Relaxed crystal structures

UAl2Ge (P4/mmm), relaxed in r2SCAN:
{"group": "P4/mmm", "cell": {"a": 4.201, "c": 4.35}, "sites": [["U", "1a", 0, 0, 0], ["Al", "2e", 0, 0.5, 0.5], ["Ge", "1c", 0.5, 0.5, 0]]}

PuMnAl2 (Cmcm), relaxed in r2SCAN:
{"group": "Cmcm", "cell": {"a": 4.353, "b": 9.147, "c": 7.197}, "sites": [["Pu", "4c", 0, 0.0638, 0.25], ["Mn", "4c", 0, 0.804, 0.25], ["Al", "8f", 0, 0.3552, 0.0552]]}
